Relaxed structures from a DFT study of interstitial F at the Σ9 (221)[1-10] symmetric tilt grain boundary in CsCl-type NiAl

They can include metastable forms and reference structures, such as a clean host or a free molecule. Learned potentials proposed many of the starting structures, and made any amorphous part.

A periodic cell (Al84FNi84), relaxed in r2SCAN with the first 21 atoms held:
169
Lattice="6.075 6.075 0 -6.075 6.075 0 0 0 27.7289" pbc="T T T"
Al -4.05 4.291 0.31
Al 0 4.291 0.31
Al 4.05 4.291 0.31
Ni 0 2.107 1.282
Ni -4.05 6.519 1.345
Ni 0 6.519 1.345
Ni 4.05 6.519 1.345
Ni -2.025 8.182 1.282
Ni 2.025 8.182 1.282
Ni -2.025 4.365 26.165
Ni 2.025 4.366 26.165
Ni 0 10.44 26.165
Ni -4.05 5.968 26.339
Ni 0 5.968 26.339
Ni 4.05 5.968 26.339
Al -2.025 2.268 27.45
Al 2.025 2.268 27.45
Al 0 8.343 27.45
Al 0 0.327 27.491
Al -2.025 6.402 27.491
Al 2.025 6.402 27.491
Al -2.027 5.578 2.276
Al 2.025 5.579 2.274
Al -0.001 11.649 2.274
Al -2.028 2.735 2.738
Al 2.024 2.734 2.737
Ni -4.054 4.199 2.733
Ni -0.004 4.204 2.726
Ni 4.047 4.2 2.733
Al -0.003 8.806 2.741
Ni -0.003 1.581 3.643
Ni -2.032 7.655 3.653
Ni 2.024 7.658 3.652
Al -4.055 6.254 3.997
Al -0.003 6.255 3.995
Al 4.048 6.256 3.995
Ni -2.035 4.807 4.524
Ni 2.026 4.805 4.519
Ni -0.006 10.869 4.519
Al -0.005 3.52 5.008
Al -2.029 9.585 5.029
Al 2.019 9.586 5.031
Ni -2.028 2.163 5.422
Ni 2.018 2.161 5.42
Ni -0.006 8.227 5.428
Al -0.005 0.794 5.926
Al -2.033 6.869 5.946
Al 2.021 6.871 5.941
Ni -4.06 5.533 6.399
Ni -0.006 5.531 6.392
Ni 4.048 5.535 6.394
Al -2.037 4.182 6.902
Al 2.022 4.183 6.89
Al -0.008 10.243 6.894
Ni -0.007 2.834 7.337
Ni -2.032 8.896 7.392
Ni 2.013 8.895 7.393
Al -4.057 7.565 7.82
Al -0.012 7.553 7.824
Al 4.04 7.567 7.817
Ni -0.008 0.124 8.306
Ni 2.022 6.207 8.344
Ni -2.044 6.207 8.363
Al -4.067 4.855 8.775
Al -0.015 4.853 8.769
Al 4.048 4.857 8.766
Ni -2.052 3.548 9.29
Ni 2.027 3.562 9.264
Ni -0.01 9.592 9.281
Al -0.014 2.146 9.661
Al -2.039 8.194 9.774
Al 2.013 8.188 9.772
Ni -4.08 6.84 10.148
Ni -0.008 6.831 10.135
Ni 4.05 6.839 10.137
Al -0.012 11.608 10.811
Al -2.043 5.579 10.884
Al 2.015 5.587 10.866
Ni -4.072 4.103 11.08
Ni -0.007 4.09 11.093
Ni 4.044 4.128 11.075
Al -2.058 2.78 11.63
Al 2.025 2.807 11.573
Al -0.033 8.873 11.631
Ni -0.016 1.579 11.924
Ni -2.063 7.822 12.348
Ni 1.968 7.793 12.329
Ni -4.051 6.195 12.475
Ni -0.044 6.21 12.454
Ni 4.017 6.217 12.476
Al -0.169 3.922 13.502
Al 1.977 5.723 13.621
Al -2.034 9.926 13.58
Al 1.996 9.934 13.561
Al -0.018 11.81 13.573
Al -2.052 5.798 13.658
F 0.422 2.315 14.11
Al 0.004 7.875 14.191
Al 3.753 7.886 14.199
Al -3.826 7.892 14.253
Ni -2.062 3.992 15.152
Ni 0.004 5.606 15.233
Ni -4.058 5.674 15.206
Ni 4.094 5.714 15.162
Ni -0.006 10.078 15.16
Ni 2.163 4.072 15.266
Al 0.014 0.495 16.166
Al -2.011 6.569 16.186
Al 2.03 6.551 16.168
Ni 0.015 7.947 16.618
Ni 4.061 7.964 16.608
Al 2.023 9.421 16.613
Al 0.007 3.367 16.712
Ni -4.012 7.98 16.666
Al -1.988 9.426 16.657
Ni -2.029 4.498 17.534
Ni 0.023 10.57 17.548
Ni 2.026 4.497 17.6
Al -4.041 5.901 17.894
Al 0.006 5.905 17.908
Al 4.062 5.902 17.88
Ni 0.01 1.278 18.413
Ni -2.014 7.347 18.434
Ni 2.034 7.342 18.414
Al -2.018 2.564 18.914
Al 0.011 8.636 18.921
Al 2.033 2.562 18.956
Ni 0.005 3.923 19.337
Ni -2.011 10 19.324
Ni 2.033 9.991 19.32
Al -2.021 5.276 19.838
Al 0.009 11.356 19.837
Al 2.031 5.286 19.861
Ni -4.042 6.612 20.302
Ni -0.002 6.621 20.303
Ni 4.059 6.619 20.285
Al 0.005 1.896 20.797
Al -2.02 7.976 20.802
Al 2.03 7.972 20.793
Ni -2.02 3.249 21.273
Ni 2.03 3.252 21.3
Ni 0.004 9.325 21.278
Al -4.046 4.583 21.72
Al 0.001 4.587 21.728
Al 4.055 4.59 21.722
Ni -2.024 5.944 22.243
Ni 0.004 12.018 22.24
Ni 2.024 5.948 22.25
Al -4.048 7.291 22.674
Al 0 7.296 22.672
Al 4.054 7.294 22.665
Ni 0.002 2.533 23.185
Ni -2.026 8.613 23.183
Ni 2.027 8.609 23.179
Al -2.023 3.949 23.652
Al 2.026 3.954 23.661
Al 0.002 10.026 23.653
Ni -4.047 5.3 24.034
Ni -0.002 5.305 24.037
Ni 4.053 5.308 24.034
Al 0.003 0.494 24.751
Al -2.025 6.57 24.753
Al 2.025 6.571 24.754
Ni -4.05 8.039 24.972
Ni -0.002 8.039 24.97
Ni 4.05 8.037 24.968
Al 0 3.268 25.52
Al -2.025 9.345 25.52
Al 2.025 9.342 25.518

A periodic cell (Al84FNi84), relaxed in r2SCAN with the first 21 atoms held:
169
Lattice="6.075 6.075 0 -6.075 6.075 0 0 0 27.7289" pbc="T T T"
Al -4.05 4.291 0.31
Al 0 4.291 0.31
Al 4.05 4.291 0.31
Ni 0 2.107 1.282
Ni -4.05 6.519 1.345
Ni 0 6.519 1.345
Ni 4.05 6.519 1.345
Ni -2.025 8.182 1.282
Ni 2.025 8.182 1.282
Ni -2.025 4.365 26.165
Ni 2.025 4.366 26.165
Ni 0 10.44 26.165
Ni -4.05 5.968 26.339
Ni 0 5.968 26.339
Ni 4.05 5.968 26.339
Al -2.025 2.268 27.45
Al 2.025 2.268 27.45
Al 0 8.343 27.45
Al 0 0.327 27.491
Al -2.025 6.402 27.491
Al 2.025 6.402 27.491
Al -2.025 5.58 2.28
Al 2.024 5.584 2.281
Al 0.001 11.66 2.281
Al -2.025 2.734 2.743
Al 2.024 2.736 2.741
Ni -4.052 4.202 2.738
Ni -0.002 4.202 2.739
Ni 4.048 4.206 2.731
Al 0 8.812 2.741
Ni 0.003 1.589 3.66
Ni -2.025 7.662 3.651
Ni 2.021 7.663 3.659
Al -4.049 6.259 4.005
Al -0.002 6.259 4.005
Al 4.05 6.261 4.002
Ni -2.026 4.803 4.529
Ni 2.019 4.812 4.53
Ni 0.004 10.887 4.53
Al -0.001 3.518 5.041
Al -2.025 9.601 5.019
Al 2.025 9.593 5.04
Ni -2.026 2.159 5.436
Ni 2.026 2.168 5.432
Ni -0.002 8.243 5.431
Al -2.025 6.874 5.939
Al 0.002 0.803 5.955
Al 2.023 6.878 5.954
Ni -4.047 5.54 6.411
Ni -0.002 5.54 6.412
Ni 4.05 5.539 6.399
Al -2.025 4.179 6.907
Al 2.021 4.189 6.912
Al 0.003 10.264 6.912
Ni -0.002 2.831 7.407
Ni -2.026 8.914 7.351
Ni 2.026 8.907 7.404
Al -4.052 7.574 7.832
Al 0.001 7.574 7.832
Al 4.05 7.564 7.835
Ni -2.025 6.209 8.328
Ni 0.008 0.142 8.369
Ni 2.017 6.216 8.368
Al -4.045 4.869 8.79
Al -0.005 4.868 8.791
Al 4.049 4.862 8.774
Ni -2.024 3.536 9.294
Ni 2.013 3.553 9.308
Ni 0.013 9.628 9.307
Al -2.025 8.233 9.683
Al 0.003 2.125 9.786
Al 2.022 8.2 9.783
Ni 4.048 6.843 10.151
Ni -4.031 6.864 10.163
Ni -0.018 6.865 10.162
Al -2.024 5.554 10.841
Al 2.022 5.588 10.878
Al 0.002 11.662 10.879
Ni -4.046 4.113 11.091
Ni 0.002 4.113 11.094
Ni 4.051 4.114 11.08
Al -2.02 2.808 11.636
Al 2.018 2.813 11.678
Al 0.013 8.889 11.677
Ni -2.02 7.722 11.976
Ni -0.017 1.719 12.332
Ni 2.052 7.796 12.33
Ni -4.08 6.187 12.479
Ni 0.028 6.194 12.481
Ni 4.055 6.201 12.463
Al -2.02 9.902 13.525
Al -0.021 3.844 13.576
Al 2.052 5.726 13.631
Al -2.019 5.759 13.568
Al 2.051 9.927 13.573
Al -0.023 11.805 13.64
Al -4.285 7.832 14.222
Al 0.273 7.838 14.209
Al 4.042 7.88 14.189
F -2.114 7.445 14.532
Ni 2.061 3.927 15.133
Ni -0.055 9.988 15.125
Ni -2.029 4.038 15.154
Ni 4.049 5.611 15.213
Ni -4.169 5.564 15.294
Ni 0.087 5.589 15.261
Al -0.044 0.52 16.173
Al -2.03 6.514 16.161
Al 2.056 6.577 16.169
Al -0.02 3.353 16.605
Ni 0.042 7.948 16.636
Ni 4.043 7.967 16.621
Al 2.028 9.415 16.608
Ni -4.116 7.96 16.655
Al -2.031 9.418 16.685
Ni -2.035 4.482 17.547
Ni 2.002 4.49 17.511
Ni 0.012 10.57 17.5
Al -4.064 5.902 17.886
Al 0 5.9 17.882
Al 4.044 5.899 17.89
Ni -0.021 1.279 18.432
Ni -2.032 7.368 18.371
Ni 2.03 7.351 18.424
Al -2.033 2.566 18.927
Al 2.015 2.573 18.93
Al -0.002 8.647 18.916
Ni -0.01 3.926 19.318
Ni -2.028 9.999 19.298
Ni 2.021 10 19.318
Al -2.032 5.29 19.828
Al 2.021 5.276 19.824
Al -0.007 11.351 19.821
Ni -4.061 6.617 20.285
Ni -0.001 6.619 20.279
Ni 4.045 6.616 20.285
Al -0.007 1.902 20.797
Al -2.03 7.975 20.776
Al 2.021 7.975 20.792
Ni -2.03 3.258 21.28
Ni 2.017 3.253 21.283
Ni -0.003 9.326 21.274
Al -4.056 4.59 21.714
Al -0.005 4.592 21.714
Al 4.046 4.585 21.709
Ni -2.031 5.948 22.231
Ni 2.023 5.943 22.233
Ni -0.008 12.018 22.233
Al -4.055 7.295 22.662
Al -0.004 7.295 22.659
Al 4.046 7.295 22.663
Ni -0.005 2.538 23.179
Ni -2.029 8.61 23.172
Ni 2.023 8.612 23.176
Al -0.003 10.027 23.648
Al -2.028 3.956 23.651
Al 2.022 3.954 23.651
Ni -4.055 5.308 24.03
Ni -0.004 5.311 24.029
Ni 4.047 5.306 24.027
Al -0.004 0.496 24.749
Al -2.028 6.572 24.748
Al 2.024 6.571 24.749
Ni -4.054 8.038 24.965
Ni -0.003 8.037 24.964
Ni 4.047 8.04 24.965
Al -0.001 3.273 25.515
Al -2.026 9.346 25.513
Al 2.024 9.346 25.515

A periodic cell (Al84FNi84), relaxed in r2SCAN with the first 21 atoms held:
169
Lattice="6.075 6.075 0 -6.075 6.075 0 0 0 27.7289" pbc="T T T"
Al -4.05 4.291 0.31
Al 0 4.291 0.31
Al 4.05 4.291 0.31
Ni 0 2.107 1.282
Ni -4.05 6.519 1.345
Ni 0 6.519 1.345
Ni 4.05 6.519 1.345
Ni -2.025 8.182 1.282
Ni 2.025 8.182 1.282
Ni -2.025 4.365 26.165
Ni 2.025 4.366 26.165
Ni 0 10.44 26.165
Ni -4.05 5.968 26.339
Ni 0 5.968 26.339
Ni 4.05 5.968 26.339
Al -2.025 2.268 27.45
Al 2.025 2.268 27.45
Al 0 8.343 27.45
Al 0 0.327 27.491
Al -2.025 6.402 27.491
Al 2.025 6.402 27.491
Al -2.025 5.573 2.273
Al 2.025 5.576 2.275
Al -0.001 11.649 2.273
Al -2.028 2.732 2.74
Al 2.024 2.733 2.735
Ni -4.052 4.199 2.73
Ni -0.004 4.199 2.73
Ni 4.05 4.199 2.73
Al 0.001 8.806 2.74
Ni -0.003 1.578 3.646
Ni -2.025 7.652 3.646
Ni 2.024 7.653 3.653
Al -4.051 6.253 3.989
Al 0 6.251 3.997
Al 4.049 6.252 3.997
Ni -2.029 4.801 4.52
Ni 2.023 4.79 4.517
Ni 0.001 10.876 4.519
Al -0.006 3.511 5.022
Al -2.022 9.586 5.021
Al 2.024 9.585 5.024
Ni -2.028 2.155 5.434
Ni 2.023 2.159 5.405
Ni 0 8.23 5.432
Al -0.002 0.794 5.936
Al -2.025 6.869 5.936
Al 2.024 6.859 5.934
Ni -4.05 5.539 6.385
Ni -0.007 5.527 6.398
Ni 4.056 5.527 6.398
Al -2.033 4.179 6.893
Al 2.023 4.172 6.89
Al 0.005 10.253 6.893
Ni -0.015 2.822 7.376
Ni -2.015 8.897 7.375
Ni 2.024 8.884 7.383
Al 4.049 7.549 7.824
Al -4.052 7.572 7.796
Al -0.002 7.55 7.823
Ni 0.005 0.134 8.343
Ni -2.032 6.211 8.342
Ni 2.023 6.197 8.328
Al -4.05 4.842 8.757
Al -0.011 4.842 8.768
Al 4.057 4.842 8.767
Ni -2.055 3.514 9.262
Ni 2.023 3.536 9.277
Ni 0.031 9.589 9.261
Al -0.009 2.137 9.769
Al -2.019 8.213 9.769
Al 2.025 8.193 9.758
Ni -4.05 6.827 10.068
Ni -0.009 6.816 10.143
Ni 4.055 6.812 10.144
Al 2.021 5.631 10.776
Al -2.074 5.615 10.886
Al 0.05 11.691 10.887
Ni -4.049 4.112 11.083
Ni -0.173 4.148 11.056
Ni -1.847 10.225 11.056
Al 2.024 2.674 11.557
Al -2.052 2.779 11.619
Al 0.029 8.854 11.62
F 2.036 4.417 12.301
Ni 2.026 7.772 12.308
Ni -2.022 7.864 12.348
Ni 0 1.789 12.351
Ni -4.049 6.245 12.441
Ni -0.069 6.259 12.469
Ni 4.124 6.262 12.47
Al -2.051 5.8 13.648
Al 2.027 9.92 13.579
Al 0.028 11.874 13.648
Al -0.124 3.811 13.654
Al 2.026 5.824 13.685
Al -1.897 9.882 13.658
Al -4.051 7.917 14.185
Al 0.043 7.899 14.197
Al 4.01 7.901 14.198
Ni -2.06 4.012 15.19
Ni 2.027 4.011 15.235
Ni -4.049 5.682 15.212
Ni 0.01 5.664 15.192
Ni 4.043 5.665 15.189
Ni 0.038 10.086 15.191
Al -0.003 0.502 16.17
Al -2.019 6.578 16.17
Al 2.027 6.57 16.192
Al -0.002 3.363 16.644
Ni -4.047 7.966 16.623
Ni 0 7.963 16.625
Ni 4.056 7.963 16.625
Al -2.019 9.438 16.646
Al 2.027 9.426 16.649
Ni -2.022 4.5 17.562
Ni 2.027 4.504 17.593
Ni 0.003 10.575 17.563
Al -4.048 5.902 17.886
Al -0.001 5.903 17.894
Al 4.053 5.904 17.894
Ni 0 1.274 18.42
Ni -2.022 7.35 18.42
Ni 2.026 7.348 18.431
Al -2.025 2.564 18.926
Al 2.026 2.559 18.927
Al 0.002 8.639 18.926
Ni 0.001 3.921 19.33
Ni -2.021 9.997 19.329
Ni 2.027 9.998 19.331
Al -2.024 5.284 19.844
Al 0.001 11.359 19.845
Al 2.026 5.286 19.858
Ni -4.048 6.617 20.292
Ni 0.001 6.62 20.299
Ni 4.052 6.62 20.299
Al 0.001 1.899 20.797
Al -2.025 7.974 20.797
Al 2.025 7.976 20.801
Ni -2.024 3.254 21.281
Ni 2.025 3.25 21.281
Ni -0.001 9.329 21.282
Al -4.05 4.589 21.723
Al 0 4.588 21.725
Al 4.049 4.588 21.725
Ni -2.025 5.946 22.244
Ni 2.023 5.948 22.25
Ni -0.003 12.021 22.244
Al -4.051 7.294 22.669
Al -0.001 7.295 22.671
Al 4.049 7.295 22.671
Ni -0.001 2.535 23.182
Ni -2.026 8.61 23.182
Ni 2.024 8.612 23.183
Al -2.025 3.952 23.655
Al 2.024 3.951 23.655
Al -0.001 10.027 23.655
Ni -4.051 5.304 24.034
Ni -0.001 5.305 24.037
Ni 4.048 5.304 24.037
Al -0.001 0.496 24.752
Al -2.026 6.57 24.753
Al 2.024 6.571 24.754
Ni -4.052 8.038 24.969
Ni -0.002 8.039 24.971
Ni 4.048 8.039 24.971
Al 0 3.269 25.519
Al -2.026 9.343 25.52
Al 2.025 9.344 25.519

A periodic cell (Al84FNi84), relaxed in r2SCAN with the first 21 atoms held:
169
Lattice="6.075 6.075 0 -6.075 6.075 0 0 0 27.7289" pbc="T T T"
Al -4.05 4.291 0.31
Al 0 4.291 0.31
Al 4.05 4.291 0.31
Ni 0 2.107 1.282
Ni -4.05 6.519 1.345
Ni 0 6.519 1.345
Ni 4.05 6.519 1.345
Ni -2.025 8.182 1.282
Ni 2.025 8.182 1.282
Ni -2.025 4.365 26.165
Ni 2.025 4.366 26.165
Ni 0 10.44 26.165
Ni -4.05 5.968 26.339
Ni 0 5.968 26.339
Ni 4.05 5.968 26.339
Al -2.025 2.268 27.45
Al 2.025 2.268 27.45
Al 0 8.343 27.45
Al 0 0.327 27.491
Al -2.025 6.402 27.491
Al 2.025 6.402 27.491
Al -2.025 5.583 2.273
Al 2.024 5.583 2.273
Al 0 11.658 2.273
Al -2.026 2.742 2.733
Al 2.025 2.741 2.733
Ni -4.053 4.207 2.728
Ni -0.002 4.207 2.728
Ni 4.047 4.207 2.727
Al -0.002 8.816 2.734
Ni -0.001 1.593 3.646
Ni -2.027 7.665 3.647
Ni 2.022 7.668 3.646
Al -4.051 6.266 3.99
Al -0.001 6.266 3.99
Al 4.049 6.267 3.985
Ni -2.027 4.816 4.517
Ni 2.025 4.814 4.516
Ni -0.003 10.889 4.516
Al 0 3.528 5.019
Al -2.026 9.6 5.018
Al 2.023 9.603 5.019
Ni -2.026 2.175 5.409
Ni 2.023 2.173 5.416
Ni -0.001 8.248 5.416
Al -0.001 0.813 5.93
Al -2.026 6.885 5.934
Al 2.023 6.888 5.93
Ni -4.053 5.552 6.386
Ni 0.001 5.552 6.387
Ni 4.049 5.552 6.376
Al -2.027 4.198 6.885
Al 2.024 4.196 6.886
Al -0.002 10.271 6.886
Ni 0 2.846 7.372
Ni -2.027 8.914 7.37
Ni 2.021 8.92 7.372
Al -4.051 7.584 7.812
Al -0.003 7.584 7.812
Al 4.048 7.587 7.798
Ni 0 0.155 8.326
Ni -2.027 6.226 8.336
Ni 2.021 6.229 8.326
Al 4.048 4.877 8.74
Al -4.054 4.88 8.755
Al -0.001 4.88 8.755
Ni -2.027 3.565 9.26
Ni 2.023 3.564 9.27
Ni -0.003 9.638 9.27
Al -0.001 2.147 9.741
Al -2.028 8.218 9.743
Al 2.021 8.222 9.741
Ni -4.05 6.867 10.125
Ni -0.004 6.867 10.127
Ni 4.048 6.862 10.093
Al 2.022 5.612 10.839
Al -0.002 11.686 10.838
Al -2.028 5.603 10.857
Ni -4.051 4.142 11.049
Ni -0.002 4.142 11.049
Ni 4.048 4.144 11.032
Al -2.028 2.819 11.581
Al 2.023 2.835 11.607
Al -0.004 8.911 11.607
Ni 0.005 1.751 12.257
Ni -2.028 7.818 12.257
Ni 2.014 7.826 12.257
Ni -4.047 6.214 12.437
Ni -0.009 6.214 12.437
Ni 4.046 6.239 12.398
Al -0.018 3.854 13.517
Al 2.037 9.929 13.517
Al -2.029 9.96 13.456
Al -2.028 5.805 13.611
Al 2.016 5.808 13.579
Al 0.003 11.883 13.579
Al -4.05 7.883 14.144
Al -0.008 7.883 14.144
Al 4.046 7.922 14.11
Ni 4.046 5.72 15.024
Ni -2.028 4.001 15.113
Ni 2 4.005 15.079
Ni 0.018 10.08 15.078
Ni -4.06 5.645 15.18
Ni 0.002 5.645 15.18
Al -0.007 0.461 16.125
Al 2.025 6.536 16.125
Al -2.028 9.239 16.096
Al -2.028 6.51 16.162
Al -0.054 3.307 16.505
Al 2.074 9.381 16.503
Ni 4.048 7.934 16.56
Ni -4.051 7.964 16.588
Ni -0.005 7.965 16.587
F 4.047 4.324 17.512
Ni -2.027 4.455 17.523
Ni 1.746 4.464 17.474
Ni 0.275 10.538 17.472
Al -4.008 5.91 17.89
Al -0.049 5.911 17.89
Al 4.046 6.061 17.964
Ni 0.008 1.239 18.385
Ni -2.029 7.34 18.421
Ni 2.008 7.316 18.384
Al -2.028 2.542 18.909
Al 2.019 2.548 18.924
Al -0.003 8.624 18.924
Ni -0.022 3.886 19.326
Ni 2.042 9.961 19.326
Ni -2.03 9.939 19.654
Al -2.029 5.259 19.831
Al 1.994 5.251 19.831
Al 0.023 11.324 19.829
Ni 4.047 6.548 20.302
Ni -4.054 6.592 20.303
Ni -0.004 6.593 20.303
Al -0.006 1.865 20.783
Al -2.029 7.911 20.833
Al 2.023 7.94 20.783
Ni -2.029 3.214 21.256
Ni 2.012 3.224 21.302
Ni 0.004 9.299 21.303
Al -4.047 4.561 21.719
Al -0.011 4.562 21.72
Al 4.046 4.577 21.823
Ni 2.004 5.929 22.25
Ni 0.012 12.003 22.249
Ni -2.029 5.915 22.254
Al -4.05 7.271 22.68
Al -0.007 7.271 22.68
Al 4.047 7.278 22.67
Ni 0.007 2.52 23.174
Ni -2.028 8.582 23.213
Ni 2.013 8.595 23.174
Al -2.027 3.926 23.646
Al 2.019 3.94 23.668
Al 0 10.015 23.668
Ni -4.048 5.283 24.038
Ni -0.008 5.283 24.038
Ni 4.047 5.304 24.068
Al 0.006 0.488 24.753
Al -2.027 6.553 24.757
Al 2.016 6.563 24.753
Ni -4.051 8.032 24.976
Ni -0.004 8.031 24.976
Ni 4.047 8.029 24.966
Al -0.002 3.257 25.523
Al -2.026 9.331 25.536
Al 2.025 9.332 25.523

A periodic cell (Al84FNi84), relaxed in r2SCAN with the first 21 atoms held:
169
Lattice="6.075 6.075 0 -6.075 6.075 0 0 0 27.7289" pbc="T T T"
Al -4.05 4.291 0.31
Al 0 4.291 0.31
Al 4.05 4.291 0.31
Ni 0 2.107 1.282
Ni -4.05 6.519 1.345
Ni 0 6.519 1.345
Ni 4.05 6.519 1.345
Ni -2.025 8.182 1.282
Ni 2.025 8.182 1.282
Ni -2.025 4.365 26.165
Ni 2.025 4.366 26.165
Ni 0 10.44 26.165
Ni -4.05 5.968 26.339
Ni 0 5.968 26.339
Ni 4.05 5.968 26.339
Al -2.025 2.268 27.45
Al 2.025 2.268 27.45
Al 0 8.343 27.45
Al 0 0.327 27.491
Al -2.025 6.402 27.491
Al 2.025 6.402 27.491
Al -2.023 5.579 2.274
Al 2.027 5.58 2.274
Al 0.002 11.654 2.275
Al -2.021 2.736 2.737
Al 2.027 2.736 2.737
Ni -4.049 4.203 2.732
Ni 0.001 4.204 2.729
Ni 4.051 4.202 2.73
Al 0.003 8.811 2.738
Ni 0.006 1.584 3.649
Ni -2.021 7.66 3.648
Ni 2.032 7.66 3.649
Al -4.044 6.259 3.994
Al 0.006 6.26 3.991
Al 4.056 6.258 3.993
Ni -2.019 4.808 4.52
Ni 2.031 4.807 4.519
Ni 0.006 10.88 4.519
Al 0.009 3.518 5.021
Al -2.016 9.593 5.023
Al 2.035 9.593 5.025
Ni -2.016 2.163 5.421
Ni 2.033 2.164 5.42
Ni 0.009 8.238 5.419
Al 0.012 0.8 5.937
Al -2.014 6.878 5.936
Al 2.038 6.877 5.937
Ni -4.035 5.541 6.392
Ni 0.013 5.542 6.385
Ni 4.064 5.54 6.39
Al -2.011 4.185 6.892
Al 2.039 4.186 6.891
Al 0.016 10.259 6.893
Ni 0.014 2.83 7.372
Ni -2.009 8.908 7.378
Ni 2.042 8.906 7.382
Al -4.034 7.574 7.816
Al 0.018 7.572 7.814
Al 4.068 7.569 7.818
Ni 0.022 0.137 8.339
Ni -2.008 6.217 8.334
Ni 2.045 6.213 8.337
Al -4.029 4.865 8.764
Al 0.018 4.866 8.751
Al 4.072 4.864 8.762
Ni -2.002 3.547 9.274
Ni 2.047 3.555 9.274
Ni 0.026 9.622 9.276
Al 0.023 2.129 9.745
Al -2.002 8.209 9.748
Al 2.049 8.201 9.753
Ni 0.02 6.848 10.123
Ni 4.076 6.845 10.132
Ni -4.027 6.855 10.128
Al -2.002 5.59 10.848
Al 2.049 5.595 10.855
Al 0.029 11.662 10.856
Ni 0.023 4.127 11.041
Ni -4.022 4.117 11.06
Ni 4.084 4.128 11.063
Al -1.996 2.808 11.607
Al 2.055 2.822 11.599
Al 0.029 8.878 11.609
Ni 0.036 1.724 12.266
Ni -2.001 7.8 12.258
Ni 2.06 7.804 12.276
Ni -4.024 6.185 12.433
Ni 0.033 6.204 12.44
Ni 4.086 6.201 12.444
Al 0.036 3.87 13.467
Al -1.98 9.895 13.542
Al 2.048 9.895 13.535
Al -1.994 5.78 13.587
Al 2.068 5.781 13.599
Al 0.027 11.845 13.605
Al -4.057 7.868 14.1
Al 0.039 7.88 14.146
Al 4.109 7.883 14.149
Ni -2.034 4.007 15.106
Ni 2.086 3.959 15.081
Ni -4.016 5.628 15.146
Ni 0.036 10.065 15.129
Ni 0.078 5.641 15.19
Ni 4.065 5.644 15.178
Al 0.047 0.453 16.148
Al -1.954 6.506 16.124
Al 2.075 6.684 16.09
Al -0.001 3.323 16.158
Ni -3.868 7.863 16.461
Ni 0.038 7.987 16.585
Ni 4.131 7.973 16.594
Al -1.977 9.423 16.57
Al 2.073 9.442 16.6
Ni 2.201 4.709 17.401
Ni -1.959 4.467 17.536
Ni 0.039 10.537 17.536
F 0.661 3.049 17.89
Al -4.004 5.876 17.857
Al 0.038 5.928 17.874
Al 4.091 5.91 17.862
Ni -1.998 7.34 18.359
Ni 2.048 7.346 18.384
Ni -0.035 0.946 18.522
Al -2.006 2.525 18.929
Al 2.124 2.525 18.902
Al 0.005 8.611 18.915
Ni 2.042 9.95 19.293
Ni -2.039 9.98 19.283
Ni -0.125 4.076 19.572
Al -2.087 5.31 19.84
Al 2.027 5.284 19.805
Al -0.002 11.242 19.887
Ni -4.099 6.621 20.275
Ni -0.014 6.612 20.299
Ni 4.05 6.577 20.311
Al -0.024 1.887 20.808
Al -2.036 7.958 20.785
Al 2.026 7.95 20.783
Ni 1.985 3.253 21.221
Ni -2.047 3.248 21.29
Ni -0.008 9.266 21.297
Al -4.067 4.571 21.718
Al 4.034 4.552 21.714
Al -0.024 4.608 21.803
Ni 2.037 5.935 22.229
Ni -2.075 5.958 22.254
Ni -0.02 12 22.258
Al -4.08 7.301 22.657
Al -0.008 7.271 22.681
Al 4.042 7.282 22.676
Ni -0.02 2.527 23.2
Ni -2.041 8.597 23.176
Ni 2.026 8.601 23.172
Al 2.016 3.94 23.644
Al -2.041 3.953 23.663
Al -0.007 10.011 23.656
Ni -4.067 5.309 24.031
Ni 4.043 5.281 24.032
Ni -0.004 5.299 24.066
Al 2.028 6.564 24.749
Al -0.013 0.489 24.755
Al -2.037 6.569 24.756
Ni -4.058 8.033 24.966
Ni -0.001 8.032 24.973
Ni 4.039 8.039 24.973
Al -0.003 3.258 25.53
Al -2.029 9.336 25.52
Al 2.022 9.344 25.517
